Relaxed point defects in TaTi2CN2 (Pmmn)

Each is one defect in a periodic cell, named by the atoms that it adds and removes. Nearby atoms may have rearranged, and its site needn't be the most stable one. Unless it was free, the lattice is the bulk crystal's, which may come from another functional.

One interstitial H atom (C12HN24Ta12Ti24), relaxed in r2SCAN with the lattice free:
73
Lattice="0 -8.6767 0.0084 -9.1753 0 0 0 -13.0062 -9.1456" pbc="T T T"
Ta -8.414 -20.603 -8.382
Ta -5.347 -20.603 -8.382
Ta -2.293 -20.591 -8.393
Ta -8.428 -16.263 -8.366
Ta -5.333 -16.263 -8.366
Ta -2.293 -16.26 -8.396
C -8.413 -18.433 -8.312
C -5.347 -18.433 -8.312
C -2.293 -18.426 -8.326
C -8.41 -14.096 -8.328
C -5.35 -14.096 -8.328
C -2.293 -14.086 -8.324
N -6.88 -16.263 -6.793
N -3.815 -16.259 -6.786
N -0.77 -16.259 -6.786
Ti -6.88 -14.1 -6.815
Ti -3.823 -14.092 -6.826
Ti -0.762 -14.092 -6.826
N -6.88 -11.925 -6.795
N -3.817 -11.922 -6.798
N -0.768 -11.922 -6.798
Ti -3.825 -9.751 -6.833
Ti -0.76 -9.751 -6.833
Ti -6.88 -9.744 -6.826
N -8.409 -14.091 -5.309
N -5.352 -14.091 -5.309
N -2.293 -14.092 -5.313
Ti -8.398 -11.925 -5.295
Ti -5.362 -11.925 -5.295
Ti -2.293 -11.924 -5.258
N -8.41 -9.752 -5.315
N -5.351 -9.752 -5.315
N -2.293 -9.747 -5.322
Ti -8.399 -7.578 -5.296
Ti -5.362 -7.578 -5.296
Ti -2.293 -7.578 -5.298
Ti -3.824 -14.103 -3.856
Ti -0.761 -14.103 -3.856
Ti -6.88 -9.767 -3.861
Ti -3.817 -9.737 -3.861
Ti -0.769 -9.737 -3.861
Ti -6.88 -14.083 -3.843
N -6.88 -11.915 -3.826
N -3.801 -11.916 -3.844
N -0.784 -11.916 -3.844
N -6.88 -7.582 -3.828
N -3.821 -7.581 -3.836
N -0.764 -7.581 -3.836
Ti -8.541 -11.87 -2.396
Ti -5.22 -11.87 -2.396
N -2.293 -9.748 -2.351
N -2.293 -5.418 -2.352
Ti -2.293 -11.932 -2.315
N -8.415 -9.75 -2.349
N -5.345 -9.75 -2.349
Ti -8.417 -7.6 -2.325
Ti -5.343 -7.6 -2.325
Ti -2.293 -7.578 -2.311
N -8.413 -5.418 -2.345
N -5.347 -5.418 -2.345
H -6.88 -3.828 -1.744
C -6.88 -7.602 -0.818
C -3.822 -7.588 -0.813
C -0.763 -7.588 -0.813
Ta -3.829 -5.416 -0.756
Ta -0.756 -5.416 -0.756
C -6.88 -3.234 -0.789
C -3.818 -3.247 -0.818
C -0.768 -3.247 -0.818
Ta -3.816 -1.081 -0.755
Ta -0.769 -1.081 -0.755
Ta -6.88 -9.725 -0.736
Ta -6.88 -5.513 -0.7
